Relaxed crystal structures

Ag2MgSnTe4 (I-4), relaxed in r2SCAN:
{"group": "I-4", "cell": {"a": 6.499, "c": 12.749}, "sites": [["Ag", "2a", 0, 0, 0], ["Ag", "2c", 0, 0.5, 0.25], ["Mg", "2d", 0, 0.5, 0.75], ["Sn", "2b", 0, 0, 0.5], ["Te", "8g", 0.2512, 0.2525, 0.1258]]}

Ag3Hg2In3Te8 (P-4), relaxed in r2SCAN:
{"group": "P-4", "cell": {"a": 6.531, "c": 12.915}, "sites": [["Ag", "1a", 0, 0, 0], ["Ag", "2g", 0, 0.5, 0.2459], ["Hg", "1b", 0, 0, 0.5], ["Hg", "1d", 0.5, 0.5, 0.5], ["In", "1c", 0.5, 0.5, 0], ["In", "2g", 0, 0.5, 0.7509], ["Te", "4h", 0.2471, 0.2481, 0.1237], ["Te", "4h", 0.246, 0.7479, 0.371]]}

Ag2CuSbTe4 (I-4), relaxed in r2SCAN:
{"group": "I-4", "cell": {"a": 6.384, "c": 12.286}, "sites": [["Ag", "2a", 0, 0, 0], ["Ag", "2c", 0, 0.5, 0.25], ["Cu", "2d", 0, 0.5, 0.75], ["Sb", "2b", 0, 0, 0.5], ["Te", "8g", 0.2635, 0.2352, 0.1352]]}
